Relaxed structures from a DFT study of Mo at the (11-21)[1-100] symmetric tilt grain boundary in hcp Ru

They can include metastable forms and reference structures, such as a clean host or a free molecule. Learned potentials proposed many of the starting structures, and made any amorphous part.

A periodic cell (MoRu159), relaxed in r2SCAN with the first 28 atoms held:
160
Lattice="9.3673 0 0 -4.6836 8.9433 0 0 0 25.8807" pbc="T T T"
Ru 2.342 2.517 0
Ru 7.025 2.517 0
Ru 0 6.989 0
Ru 4.684 6.989 0
Ru 1.033 0.376 0.723
Ru 5.717 0.376 0.723
Ru -1.309 4.848 0.723
Ru 3.375 4.848 0.723
Ru 0.158 2.822 1.337
Ru 4.842 2.822 1.337
Ru -2.184 7.294 1.337
Ru 2.5 7.294 1.337
Ru 3.35 0.806 1.944
Ru 8.034 0.806 1.944
Ru 1.008 5.278 1.944
Ru 5.692 5.278 1.944
Ru 1.333 0.806 23.937
Ru 6.017 0.806 23.937
Ru -1.008 5.278 23.937
Ru 3.675 5.278 23.937
Ru -0.158 2.822 24.543
Ru 4.526 2.822 24.543
Ru -2.5 7.294 24.543
Ru 2.184 7.294 24.543
Ru 3.65 0.376 25.157
Ru 8.334 0.376 25.157
Ru 1.309 4.848 25.157
Ru 5.992 4.848 25.157
Ru 2.497 3.228 2.607
Ru 7.181 3.228 2.605
Ru 0.156 7.699 2.606
Ru 4.839 7.7 2.606
Ru 0.972 1.202 3.248
Ru 5.656 1.201 3.248
Ru -1.371 5.673 3.248
Ru 3.314 5.673 3.248
Ru 0.19 3.654 3.886
Ru 4.873 3.655 3.885
Ru -2.151 8.128 3.889
Ru 2.532 8.126 3.885
Ru 3.312 1.625 4.536
Ru 7.993 1.625 4.537
Ru 0.968 6.095 4.537
Ru 5.652 6.096 4.539
Ru 2.528 4.066 5.186
Ru 7.212 4.067 5.188
Ru 0.186 8.538 5.186
Ru 4.868 8.539 5.187
Ru 0.972 2.035 5.834
Ru 5.655 2.037 5.834
Ru -1.369 6.504 5.83
Ru 3.313 6.508 5.831
Ru 2.527 0 6.459
Ru 7.209 0.001 6.465
Ru 0.184 4.474 6.469
Ru 4.868 4.476 6.468
Ru 3.315 2.442 7.106
Ru 7.998 2.439 7.104
Ru 0.972 6.91 7.107
Ru 5.656 6.914 7.104
Ru 0.188 0.411 7.755
Ru 4.876 0.409 7.753
Ru -2.151 4.879 7.75
Ru 2.528 4.883 7.754
Ru 0.972 2.851 8.408
Ru 5.653 2.856 8.397
Ru -1.372 7.324 8.398
Ru 3.311 7.322 8.401
Ru 2.53 0.82 9.046
Ru 7.214 0.815 9.049
Ru 0.194 5.295 9.049
Ru 4.877 5.304 9.049
Ru -1.359 3.273 9.693
Ru 3.324 3.271 9.697
Ru -3.704 7.749 9.69
Ru 0.974 7.738 9.694
Ru 0.162 1.238 10.329
Ru 4.87 1.244 10.321
Ru -2.19 5.715 10.328
Ru 2.503 5.708 10.336
Ru 0.998 3.663 10.996
Ru 5.691 3.659 10.997
Ru -1.335 8.142 10.983
Ru 3.346 8.137 10.996
Mo 2.495 1.652 11.622
Ru 7.184 1.652 11.601
Ru 0.155 6.122 11.6
Ru 4.867 6.144 11.579
Ru -1.31 4.104 12.224
Ru 3.429 4.149 12.242
Ru -3.643 8.576 12.246
Ru 1.034 8.573 12.218
Ru 4.675 1.96 12.939
Ru -2.345 6.427 12.942
Ru -0.063 1.966 12.982
Ru 2.297 6.435 12.966
Ru 1.313 4.08 13.652
Ru 5.977 4.097 13.658
Ru -1.039 8.56 13.656
Ru 3.625 8.562 13.661
Ru 2.17 1.631 14.284
Ru 6.872 1.646 14.285
Ru -0.15 6.112 14.272
Ru 4.511 6.11 14.268
Ru -1.005 3.665 14.898
Ru 3.668 3.653 14.887
Ru -3.359 8.125 14.89
Ru 1.326 8.136 14.897
Ru -0.166 1.237 15.546
Ru 2.178 5.707 15.547
Ru 4.513 1.235 15.551
Ru -2.512 5.707 15.55
Ru 1.361 3.267 16.19
Ru 6.047 3.263 16.189
Ru -0.981 7.732 16.187
Ru 3.705 7.734 16.188
Ru 2.147 0.808 16.836
Ru 6.828 0.812 16.836
Ru -0.195 5.285 16.831
Ru 4.488 5.281 16.825
Ru -0.972 2.843 17.481
Ru 3.71 2.842 17.484
Ru -3.317 7.313 17.483
Ru 1.369 7.313 17.481
Ru -0.192 0.399 18.135
Ru 4.495 0.4 18.131
Ru -2.532 4.873 18.13
Ru 2.152 4.871 18.133
Ru 1.366 2.433 18.777
Ru 6.05 2.434 18.776
Ru -0.975 6.905 18.775
Ru 3.708 6.904 18.775
Ru -0.187 4.466 19.412
Ru 4.497 4.466 19.411
Ru -2.529 8.939 19.41
Ru 2.155 8.937 19.412
Ru -0.975 2.031 20.049
Ru 3.709 2.031 20.048
Ru -3.316 6.502 20.048
Ru 1.366 6.502 20.048
Ru 2.153 4.062 20.693
Ru 6.837 4.062 20.694
Ru -0.19 8.533 20.694
Ru 4.495 8.533 20.693
Ru 1.373 1.62 21.343
Ru 6.056 1.62 21.343
Ru -0.97 6.092 21.343
Ru 3.714 6.092 21.343
Ru -0.191 3.651 21.995
Ru 4.493 3.651 21.995
Ru -2.533 8.122 21.996
Ru 2.151 8.122 21.995
Ru 3.71 1.199 22.634
Ru 8.393 1.199 22.634
Ru 1.368 5.67 22.634
Ru 6.051 5.671 22.633
Ru 2.184 3.225 23.274
Ru 6.867 3.225 23.274
Ru -0.158 7.697 23.273
Ru 4.525 7.697 23.273

A periodic cell (MoRu159), relaxed in r2SCAN with the first 28 atoms held:
160
Lattice="9.3673 0 0 -4.6836 8.9433 0 0 0 25.8807" pbc="T T T"
Ru 2.342 2.517 0
Ru 7.025 2.517 0
Ru 0 6.989 0
Ru 4.684 6.989 0
Ru 1.033 0.376 0.723
Ru 5.717 0.376 0.723
Ru -1.309 4.848 0.723
Ru 3.375 4.848 0.723
Ru 0.158 2.822 1.337
Ru 4.842 2.822 1.337
Ru -2.184 7.294 1.337
Ru 2.5 7.294 1.337
Ru 3.35 0.806 1.944
Ru 8.034 0.806 1.944
Ru 1.008 5.278 1.944
Ru 5.692 5.278 1.944
Ru 1.333 0.806 23.937
Ru 6.017 0.806 23.937
Ru -1.008 5.278 23.937
Ru 3.675 5.278 23.937
Ru -0.158 2.822 24.543
Ru 4.526 2.822 24.543
Ru -2.5 7.294 24.543
Ru 2.184 7.294 24.543
Ru 3.65 0.376 25.157
Ru 8.334 0.376 25.157
Ru 1.309 4.848 25.157
Ru 5.992 4.848 25.157
Ru 2.495 3.224 2.605
Ru 7.18 3.225 2.607
Ru 0.153 7.696 2.606
Ru 4.837 7.696 2.606
Ru 0.969 1.196 3.248
Ru 5.653 1.197 3.248
Ru -1.372 5.667 3.249
Ru 3.311 5.667 3.247
Ru 0.186 3.649 3.885
Ru 4.869 3.649 3.884
Ru -2.156 8.12 3.884
Ru 2.528 8.121 3.885
Ru 3.305 1.616 4.536
Ru 7.989 1.617 4.541
Ru 0.964 6.088 4.538
Ru 5.648 6.088 4.538
Ru 2.524 4.057 5.187
Ru 7.205 4.057 5.186
Ru 0.18 8.528 5.187
Ru 4.865 8.528 5.189
Ru 0.968 2.025 5.831
Ru 5.65 2.024 5.83
Ru -1.375 6.496 5.831
Ru 3.308 6.496 5.832
Ru 0.178 4.461 6.469
Ru 4.861 4.463 6.47
Ru -2.164 8.933 6.467
Ru 2.519 8.931 6.466
Ru 3.306 2.424 7.102
Ru 7.989 2.424 7.099
Ru 0.965 6.898 7.104
Ru 5.649 6.899 7.105
Ru 0.182 0.395 7.748
Ru 2.523 4.865 7.749
Ru 4.863 0.392 7.751
Ru -2.162 4.868 7.751
Ru 0.963 2.837 8.402
Ru 5.644 2.834 8.401
Ru -1.379 7.308 8.404
Ru 3.304 7.306 8.398
Ru 4.869 5.278 9.047
Ru 2.525 0.803 9.05
Ru 7.208 0.802 9.051
Ru 0.18 5.276 9.055
Ru -1.375 3.247 9.681
Ru 3.314 3.247 9.691
Ru -3.72 7.73 9.692
Ru 0.963 7.729 9.686
Ru 0.148 1.229 10.33
Ru 4.841 1.218 10.329
Ru -2.19 5.69 10.342
Ru 2.492 5.702 10.329
Ru 0.994 3.643 10.983
Ru 5.651 3.637 10.976
Ru -1.345 8.112 10.999
Ru 3.349 8.112 10.995
Ru 2.488 1.628 11.61
Ru 7.186 1.636 11.6
Ru 0.17 6.11 11.598
Ru 4.84 6.085 11.609
Ru 3.364 4.082 12.219
Ru -3.681 8.557 12.197
Ru 1.033 8.56 12.22
Mo -1.284 4.092 12.258
Ru 0.04 1.952 12.934
Ru 4.676 1.954 12.935
Ru 2.356 6.431 12.936
Ru -2.365 6.465 12.955
Ru 5.963 4.117 13.631
Ru 1.324 4.111 13.674
Ru -1.021 8.576 13.67
Ru 3.639 8.588 13.658
Ru 2.206 1.664 14.286
Ru 6.865 1.674 14.273
Ru -0.165 6.119 14.282
Ru 4.537 6.155 14.287
Ru -0.997 3.672 14.903
Ru 3.681 3.683 14.902
Ru -3.341 8.159 14.893
Ru 1.334 8.151 14.883
Ru -2.496 5.726 15.541
Ru -0.154 1.254 15.553
Ru 4.536 1.256 15.555
Ru 2.182 5.732 15.553
Ru 1.37 3.284 16.185
Ru 6.054 3.284 16.188
Ru -0.969 7.756 16.191
Ru 3.713 7.758 16.194
Ru 2.156 0.831 16.831
Ru 6.84 0.83 16.825
Ru -0.185 5.304 16.831
Ru 4.497 5.302 16.831
Ru -0.965 2.858 17.488
Ru 3.721 2.86 17.485
Ru -3.305 7.329 17.477
Ru 1.377 7.333 17.481
Ru -0.181 0.414 18.133
Ru 4.5 0.415 18.133
Ru -2.525 4.887 18.132
Ru 2.158 4.888 18.131
Ru 1.375 2.447 18.779
Ru 6.057 2.447 18.774
Ru -0.968 6.918 18.777
Ru 3.717 6.919 18.776
Ru 2.162 0.006 19.412
Ru 6.846 0.007 19.412
Ru -0.179 4.478 19.415
Ru 4.504 4.479 19.413
Ru -0.969 2.042 20.046
Ru 3.714 2.042 20.05
Ru -3.311 6.513 20.048
Ru 1.373 6.513 20.048
Ru 2.158 4.072 20.694
Ru 6.842 4.072 20.692
Ru -0.184 8.543 20.693
Ru 4.5 8.543 20.693
Ru 1.376 1.629 21.343
Ru 6.06 1.629 21.343
Ru -0.966 6.1 21.343
Ru 3.718 6.1 21.343
Ru -0.189 3.657 21.995
Ru 4.496 3.657 21.995
Ru -2.53 8.129 21.995
Ru 2.154 8.129 21.995
Ru 3.713 1.203 22.634
Ru 8.396 1.203 22.634
Ru 1.371 5.676 22.634
Ru 6.055 5.675 22.633
Ru 2.185 3.228 23.275
Ru 6.869 3.228 23.275
Ru -0.157 7.7 23.274
Ru 4.527 7.7 23.274

A periodic cell (MoRu159), relaxed in r2SCAN with the first 28 atoms held:
160
Lattice="9.3673 0 0 -4.6836 8.9433 0 0 0 25.8807" pbc="T T T"
Ru 2.342 2.517 0
Ru 7.025 2.517 0
Ru 0 6.989 0
Ru 4.684 6.989 0
Ru 1.033 0.376 0.723
Ru 5.717 0.376 0.723
Ru -1.309 4.848 0.723
Ru 3.375 4.848 0.723
Ru 0.158 2.822 1.337
Ru 4.842 2.822 1.337
Ru -2.184 7.294 1.337
Ru 2.5 7.294 1.337
Ru 3.35 0.806 1.944
Ru 8.034 0.806 1.944
Ru 1.008 5.278 1.944
Ru 5.692 5.278 1.944
Ru 1.333 0.806 23.937
Ru 6.017 0.806 23.937
Ru -1.008 5.278 23.937
Ru 3.675 5.278 23.937
Ru -0.158 2.822 24.543
Ru 4.526 2.822 24.543
Ru -2.5 7.294 24.543
Ru 2.184 7.294 24.543
Ru 3.65 0.376 25.157
Ru 8.334 0.376 25.157
Ru 1.309 4.848 25.157
Ru 5.992 4.848 25.157
Ru 2.497 3.227 2.606
Ru 7.181 3.227 2.606
Ru 0.156 7.699 2.606
Ru 4.839 7.698 2.604
Ru 0.972 1.199 3.247
Ru 5.656 1.199 3.247
Ru -1.369 5.671 3.247
Ru 3.314 5.671 3.247
Ru 0.19 3.653 3.885
Ru 4.874 3.653 3.884
Ru -2.152 8.125 3.885
Ru 2.532 8.125 3.885
Ru 3.312 1.622 4.537
Ru 7.995 1.623 4.537
Ru 0.969 6.093 4.537
Ru 5.652 6.093 4.537
Ru 2.529 4.064 5.187
Ru 7.213 4.064 5.188
Ru 0.188 8.535 5.186
Ru 4.871 8.536 5.19
Ru 0.974 2.032 5.829
Ru 5.657 2.033 5.831
Ru -1.369 6.503 5.832
Ru 3.315 6.503 5.832
Ru 7.209 -0.001 6.467
Ru 0.184 4.47 6.466
Ru 4.869 4.47 6.468
Ru -2.157 8.942 6.465
Ru 3.316 2.436 7.106
Ru 7.999 2.435 7.106
Ru 0.974 6.908 7.103
Ru 5.659 6.905 7.103
Ru 0.193 0.402 7.744
Ru 4.876 0.403 7.746
Ru 2.533 4.878 7.749
Ru -2.151 4.875 7.753
Ru 5.657 2.846 8.398
Ru 0.972 2.851 8.397
Ru -1.369 7.318 8.399
Ru 3.314 7.319 8.398
Ru 0.191 5.291 9.049
Ru 2.537 0.815 9.056
Ru 7.219 0.816 9.053
Ru 4.878 5.287 9.051
Ru -1.364 3.263 9.701
Ru 3.318 3.272 9.687
Ru -3.707 7.737 9.69
Ru 0.979 7.737 9.688
Ru 0.17 1.236 10.314
Ru 4.847 1.238 10.323
Ru -2.177 5.719 10.325
Ru 2.505 5.72 10.33
Ru 1.011 3.654 10.99
Ru 5.698 3.663 10.994
Ru -1.327 8.126 10.996
Ru 3.361 8.138 10.995
Ru 2.534 1.647 11.577
Ru 7.195 1.633 11.618
Ru 0.172 6.109 11.602
Ru 4.841 6.118 11.603
Ru -1.32 4.114 12.21
Ru 3.377 4.092 12.218
Ru -3.634 8.577 12.221
Ru 1.033 8.56 12.221
Mo -0.002 1.976 12.94
Ru 4.683 1.956 12.939
Ru 2.361 6.433 12.923
Ru -2.361 6.433 12.954
Ru 1.313 4.117 13.669
Ru 5.984 4.096 13.661
Ru -1.038 8.562 13.658
Ru 3.628 8.579 13.658
Ru 2.167 1.636 14.262
Ru 6.829 1.65 14.304
Ru -0.179 6.112 14.281
Ru 4.52 6.121 14.28
Ru -1.015 3.657 14.891
Ru 3.665 3.665 14.887
Ru -3.364 8.141 14.885
Ru 1.323 8.128 14.884
Ru -2.507 5.721 15.549
Ru -0.172 1.237 15.566
Ru 4.518 1.239 15.557
Ru 2.175 5.72 15.555
Ru 1.361 3.266 16.18
Ru 6.047 3.275 16.194
Ru -0.982 7.74 16.193
Ru 3.704 7.74 16.191
Ru 2.145 0.817 16.827
Ru 6.826 0.816 16.824
Ru -0.195 5.292 16.831
Ru 4.486 5.287 16.829
Ru 3.707 2.847 17.482
Ru -0.975 2.852 17.483
Ru -3.317 7.321 17.482
Ru 1.366 7.32 17.481
Ru -0.194 0.403 18.137
Ru 4.489 0.404 18.135
Ru -2.534 4.879 18.132
Ru 2.149 4.876 18.128
Ru 1.366 2.437 18.774
Ru 6.049 2.438 18.775
Ru -0.976 6.91 18.778
Ru 3.706 6.907 18.777
Ru 2.155 -0.001 19.412
Ru -0.187 4.47 19.414
Ru 4.496 4.47 19.412
Ru 2.154 8.941 19.415
Ru 3.708 2.034 20.049
Ru -3.318 6.506 20.048
Ru 1.366 6.505 20.048
Ru -0.977 2.034 20.051
Ru 2.152 4.065 20.692
Ru 6.836 4.065 20.693
Ru -0.19 8.536 20.695
Ru 4.494 8.537 20.691
Ru 1.371 1.624 21.343
Ru 6.054 1.623 21.343
Ru -0.971 6.095 21.343
Ru 3.713 6.094 21.343
Ru -0.192 3.653 21.995
Ru 4.492 3.653 21.996
Ru -2.534 8.125 21.995
Ru 2.15 8.125 21.994
Ru 3.709 1.2 22.634
Ru 8.394 1.201 22.633
Ru 1.368 5.672 22.634
Ru 6.051 5.672 22.634
Ru 2.183 3.227 23.274
Ru 6.867 3.227 23.274
Ru -0.158 7.698 23.275
Ru 4.525 7.697 23.276

A periodic cell (MoRu159), relaxed in r2SCAN with the first 28 atoms held:
160
Lattice="9.3673 0 0 -4.6836 8.9433 0 0 0 25.8807" pbc="T T T"
Ru 2.342 2.517 0
Ru 7.025 2.517 0
Ru 0 6.989 0
Ru 4.684 6.989 0
Ru 1.033 0.376 0.723
Ru 5.717 0.376 0.723
Ru -1.309 4.848 0.723
Ru 3.375 4.848 0.723
Ru 0.158 2.822 1.337
Ru 4.842 2.822 1.337
Ru -2.184 7.294 1.337
Ru 2.5 7.294 1.337
Ru 3.35 0.806 1.944
Ru 8.034 0.806 1.944
Ru 1.008 5.278 1.944
Ru 5.692 5.278 1.944
Ru 1.333 0.806 23.937
Ru 6.017 0.806 23.937
Ru -1.008 5.278 23.937
Ru 3.675 5.278 23.937
Ru -0.158 2.822 24.543
Ru 4.526 2.822 24.543
Ru -2.5 7.294 24.543
Ru 2.184 7.294 24.543
Ru 3.65 0.376 25.157
Ru 8.334 0.376 25.157
Ru 1.309 4.848 25.157
Ru 5.992 4.848 25.157
Ru 2.497 3.229 2.606
Ru 7.18 3.228 2.606
Ru 0.155 7.699 2.606
Ru 4.839 7.7 2.606
Ru 5.654 1.201 3.247
Ru -1.371 5.674 3.248
Ru 3.312 5.672 3.248
Ru 0.97 1.203 3.251
Ru 0.187 3.656 3.882
Ru 4.873 3.656 3.884
Ru -2.153 8.127 3.886
Ru 2.53 8.127 3.885
Ru 3.31 1.626 4.537
Ru 7.992 1.625 4.537
Ru 0.966 6.097 4.536
Ru 5.65 6.097 4.538
Ru 2.526 4.067 5.19
Ru 7.211 4.069 5.19
Ru 0.185 8.54 5.186
Ru 4.867 8.537 5.185
Ru 0.969 2.034 5.821
Ru 5.655 2.035 5.829
Ru -1.372 6.511 5.833
Ru 3.312 6.508 5.833
Ru 2.523 0.007 6.468
Ru 7.208 0.003 6.471
Ru 0.181 4.477 6.468
Ru 4.865 4.475 6.466
Ru 3.312 2.444 7.11
Ru 7.993 2.442 7.107
Ru 0.973 6.917 7.104
Ru 5.653 6.913 7.102
Ru 0.187 0.412 7.748
Ru -2.155 4.886 7.748
Ru 4.87 0.409 7.751
Ru 2.528 4.883 7.757
Ru 5.653 2.848 8.394
Ru 0.975 2.853 8.396
Ru -1.378 7.335 8.4
Ru 3.308 7.327 8.4
Ru 0.186 5.299 9.048
Ru 2.53 0.828 9.056
Ru 7.214 0.82 9.054
Ru 4.872 5.295 9.052
Ru -1.381 3.276 9.688
Ru 3.319 3.272 9.689
Ru -3.705 7.747 9.688
Ru 0.972 7.737 9.697
Ru 0.155 1.246 10.322
Ru 4.843 1.248 10.331
Ru -2.183 5.72 10.336
Ru 2.507 5.72 10.337
Mo 1.004 3.663 10.994
Ru 5.695 3.671 10.994
Ru -1.343 8.15 10.988
Ru 3.347 8.144 11
Ru 2.498 1.663 11.616
Ru 7.187 1.661 11.598
Ru 0.141 6.142 11.614
Ru 4.849 6.14 11.593
Ru -1.302 4.097 12.225
Ru -3.647 8.576 12.217
Ru 1.049 8.587 12.226
Ru 3.437 4.126 12.262
Ru -0.011 1.938 12.95
Ru 4.678 1.95 12.948
Ru -2.346 6.429 12.943
Ru 2.322 6.431 12.945
Ru 1.3 4.095 13.662
Ru 5.972 4.084 13.658
Ru -1.033 8.56 13.665
Ru 3.642 8.551 13.662
Ru 2.177 1.638 14.279
Ru 6.862 1.636 14.28
Ru -0.164 6.11 14.282
Ru 4.514 6.105 14.277
Ru -1.005 3.652 14.886
Ru 3.671 3.654 14.886
Ru -3.351 8.124 14.886
Ru 1.33 8.127 14.89
Ru -2.503 5.703 15.545
Ru -0.161 1.232 15.554
Ru 4.522 1.234 15.552
Ru 2.184 5.711 15.552
Ru 1.365 3.259 16.195
Ru 6.053 3.259 16.192
Ru -0.977 7.733 16.19
Ru 3.71 7.73 16.19
Ru 2.15 0.809 16.829
Ru 6.834 0.808 16.829
Ru -0.193 5.281 16.83
Ru 4.492 5.278 16.828
Ru -0.973 2.841 17.481
Ru 3.713 2.839 17.486
Ru -3.312 7.312 17.479
Ru 1.371 7.312 17.482
Ru -0.188 0.397 18.13
Ru 4.496 0.397 18.131
Ru -2.529 4.871 18.131
Ru 2.154 4.87 18.133
Ru 1.37 2.432 18.775
Ru 6.054 2.432 18.775
Ru -0.972 6.903 18.776
Ru 3.712 6.903 18.775
Ru -0.184 4.465 19.411
Ru 4.5 4.465 19.412
Ru -2.526 8.936 19.412
Ru 2.158 8.936 19.412
Ru -0.972 2.029 20.049
Ru 3.711 2.029 20.048
Ru -3.314 6.5 20.047
Ru 1.369 6.5 20.049
Ru 2.155 4.06 20.694
Ru 6.839 4.06 20.693
Ru -0.187 8.532 20.693
Ru 4.497 8.532 20.693
Ru 1.374 1.619 21.343
Ru 6.058 1.619 21.343
Ru -0.968 6.09 21.343
Ru 3.716 6.091 21.343
Ru -0.189 3.65 21.995
Ru 4.494 3.65 21.995
Ru -2.531 8.121 21.995
Ru 2.152 8.121 21.995
Ru 3.711 1.198 22.633
Ru 8.395 1.198 22.633
Ru 1.369 5.67 22.633
Ru 6.053 5.67 22.633
Ru 2.185 3.225 23.274
Ru 6.868 3.225 23.274
Ru -0.157 7.696 23.274
Ru 4.527 7.696 23.274

A periodic cell (MoRu159), relaxed in r2SCAN with the first 28 atoms held:
160
Lattice="9.3673 0 0 -4.6836 8.9433 0 0 0 25.8807" pbc="T T T"
Ru 2.342 2.517 0
Ru 7.025 2.517 0
Ru 0 6.989 0
Ru 4.684 6.989 0
Ru 1.033 0.376 0.723
Ru 5.717 0.376 0.723
Ru -1.309 4.848 0.723
Ru 3.375 4.848 0.723
Ru 0.158 2.822 1.337
Ru 4.842 2.822 1.337
Ru -2.184 7.294 1.337
Ru 2.5 7.294 1.337
Ru 3.35 0.806 1.944
Ru 8.034 0.806 1.944
Ru 1.008 5.278 1.944
Ru 5.692 5.278 1.944
Ru 1.333 0.806 23.937
Ru 6.017 0.806 23.937
Ru -1.008 5.278 23.937
Ru 3.675 5.278 23.937
Ru -0.158 2.822 24.543
Ru 4.526 2.822 24.543
Ru -2.5 7.294 24.543
Ru 2.184 7.294 24.543
Ru 3.65 0.376 25.157
Ru 8.334 0.376 25.157
Ru 1.309 4.848 25.157
Ru 5.992 4.848 25.157
Ru 2.497 3.226 2.605
Ru 7.179 3.226 2.603
Ru 0.154 7.697 2.606
Ru 4.838 7.697 2.607
Ru 0.972 1.199 3.246
Ru 5.655 1.198 3.247
Ru -1.371 5.67 3.246
Ru 3.313 5.67 3.248
Ru 0.189 3.652 3.886
Ru 4.873 3.654 3.887
Ru -2.154 8.124 3.883
Ru 2.529 8.122 3.882
Ru 3.309 1.619 4.535
Ru 7.991 1.618 4.531
Ru 0.967 6.092 4.538
Ru 5.651 6.094 4.538
Ru 2.526 4.062 5.186
Ru 7.209 4.063 5.187
Ru 0.185 8.533 5.19
Ru 4.868 8.535 5.187
Ru 0.972 2.031 5.834
Ru 5.652 2.03 5.834
Ru -1.368 6.507 5.829
Ru 3.311 6.502 5.83
Ru 0.181 4.468 6.472
Ru 4.867 4.47 6.468
Ru -2.161 8.938 6.469
Ru 2.524 8.94 6.468
Ru 3.311 2.429 7.101
Ru 8.002 2.431 7.099
Ru 0.97 6.907 7.1
Ru 5.649 6.911 7.107
Ru -2.157 4.876 7.749
Ru 0.186 0.403 7.753
Ru 4.871 0.398 7.751
Ru 2.529 4.872 7.751
Ru 0.973 2.84 8.39
Ru 5.641 2.844 8.402
Ru -1.376 7.306 8.405
Ru 3.313 7.31 8.402
Ru 7.21 0.804 9.047
Ru 2.532 0.813 9.055
Ru 0.194 5.286 9.052
Ru 4.876 5.284 9.056
Mo -1.373 3.255 9.708
Ru 3.321 3.267 9.699
Ru -3.716 7.733 9.685
Ru 0.971 7.736 9.696
Ru 0.169 1.236 10.331
Ru 4.846 1.24 10.33
Ru -2.188 5.721 10.344
Ru 2.5 5.711 10.338
Ru 1.019 3.659 11.007
Ru 5.679 3.655 10.993
Ru -1.33 8.138 10.998
Ru 3.348 8.143 10.992
Ru 2.502 1.642 11.616
Ru 7.175 1.634 11.628
Ru 0.161 6.115 11.595
Ru 4.842 6.12 11.601
Ru -1.283 4.106 12.25
Ru 3.382 4.097 12.24
Ru 1.024 8.547 12.216
Ru -3.644 8.562 12.226
Ru 0.008 1.951 12.933
Ru 4.702 1.951 12.931
Ru 2.334 6.428 12.949
Ru -2.353 6.429 12.953
Ru 1.285 4.101 13.652
Ru 5.981 4.096 13.659
Ru -1.045 8.574 13.662
Ru 3.639 8.574 13.662
Ru 2.174 1.655 14.287
Ru 6.862 1.658 14.298
Ru -0.164 6.124 14.28
Ru 4.522 6.122 14.277
Ru -1.011 3.667 14.902
Ru 3.676 3.666 14.894
Ru -3.354 8.136 14.887
Ru 1.332 8.137 14.888
Ru 2.18 5.717 15.547
Ru -0.156 1.245 15.551
Ru 4.526 1.245 15.55
Ru -2.502 5.718 15.553
Ru 1.366 3.273 16.194
Ru 6.045 3.276 16.194
Ru -0.977 7.745 16.191
Ru 3.707 7.746 16.189
Ru 2.149 0.819 16.83
Ru 6.832 0.82 16.831
Ru -0.191 5.293 16.83
Ru 4.49 5.293 16.83
Ru -0.97 2.851 17.482
Ru 3.712 2.851 17.483
Ru -3.312 7.322 17.482
Ru 1.372 7.322 17.48
Ru -0.188 0.407 18.131
Ru 4.496 0.408 18.131
Ru -2.53 4.88 18.133
Ru 2.154 4.88 18.133
Ru 1.369 2.44 18.776
Ru 6.053 2.44 18.778
Ru -0.972 6.912 18.776
Ru 3.711 6.912 18.777
Ru 2.158 0 19.413
Ru 6.841 0 19.414
Ru -0.184 4.472 19.413
Ru 4.5 4.472 19.412
Ru -0.973 2.035 20.049
Ru 3.711 2.036 20.048
Ru -3.315 6.507 20.049
Ru 1.369 6.508 20.048
Ru 2.155 4.066 20.693
Ru 6.839 4.066 20.694
Ru -0.187 8.538 20.693
Ru 4.497 8.538 20.694
Ru 1.374 1.624 21.343
Ru 6.057 1.624 21.343
Ru -0.968 6.096 21.343
Ru 3.715 6.096 21.343
Ru -0.19 3.654 21.995
Ru 4.493 3.654 21.995
Ru -2.532 8.126 21.995
Ru 2.152 8.126 21.995
Ru 3.711 1.201 22.634
Ru 8.394 1.201 22.634
Ru 1.369 5.673 22.634
Ru 6.053 5.673 22.634
Ru 2.184 3.227 23.275
Ru 6.868 3.227 23.275
Ru -0.158 7.698 23.274
Ru 4.526 7.698 23.274
